Relaxed crystal structures

LiPO3 (P31), relaxed in r2SCAN+rVV10:
{"group": "P3_1", "cell": {"a": 5.373, "c": 7.482}, "sites": [["Li", "3a", 0.6885, 0.413, 0], ["P", "3a", 0.0751, 0.1997, 0.1597], ["O", "3a", 0.9659, -0.0113, 0.9891], ["O", "3a", 0.3929, 0.3857, 0.1544], ["O", "3a", 0.8877, 0.3279, 0.1763]]}

Li3PO4 (P63mc), relaxed in r2SCAN+rVV10:
{"group": "P6_3mc", "cell": {"a": 6.012, "c": 4.84}, "sites": [["Li", "6c", 0.1714, 0.8286, 0], ["P", "2b", "1/3", "2/3", 0.4925], ["O", "2b", "1/3", "2/3", 0.1747], ["O", "6c", 0.1927, 0.8073, 0.5975]]}

SnP2O6 (C2), relaxed in r2SCAN+rVV10:
{"group": "C2", "cell": {"a": 9.758, "b": 4.34, "c": 5.823, "beta": 95.56}, "sites": [["Sn", "2b", 0, 0.035, 0.5], ["P", "4c", 0.2798, 0.0116, 0.1635], ["O", "4c", 0.4153, 0.8686, 0.2466], ["O", "4c", 0.1968, 0.1723, 0.3273], ["O", "4c", 0.3161, 0.2565, 0.9708]]}

SbO(PO4) (C2/c), relaxed in LDA:
{"group": "C2/c", "cell": {"a": 6.701, "b": 8.069, "c": 6.998, "beta": 115.74}, "sites": [["Sb", "4b", 0, 0.5, 0], ["P", "4e", 0, 0.1701, 0.25], ["O", "4e", 0, 0.5941, 0.25], ["O", "8f", 0.1827, 0.0602, 0.4086], ["O", "8f", 0.0983, 0.2788, 0.1317]]}

TlPO3 (C2221), relaxed in r2SCAN+rVV10:
{"group": "C222_1", "cell": {"a": 7.736, "b": 9.959, "c": 4.145}, "sites": [["Tl", "4b", 0, 0.675, 0.25], ["P", "4a", 0.1305, 0, 0], ["O", "4b", 0, 0.0726, 0.25], ["O", "8c", 0.225, 0.1105, 0.8336]]}

TlPO3 (P21), relaxed in r2SCAN+rVV10:
{"group": "P2_1", "cell": {"a": 6.494, "b": 4.185, "c": 6.104, "beta": 104.19}, "sites": [["Tl", "2a", 0.6854, 0.19, 0.3397], ["P", "2a", 0.1314, 0.0189, 0.1281], ["O", "2a", 0.0657, 0.27, 0.9222], ["O", "2a", 0.3268, 0.8547, 0.1005], ["O", "2a", 0.1241, 0.1774, 0.345]]}
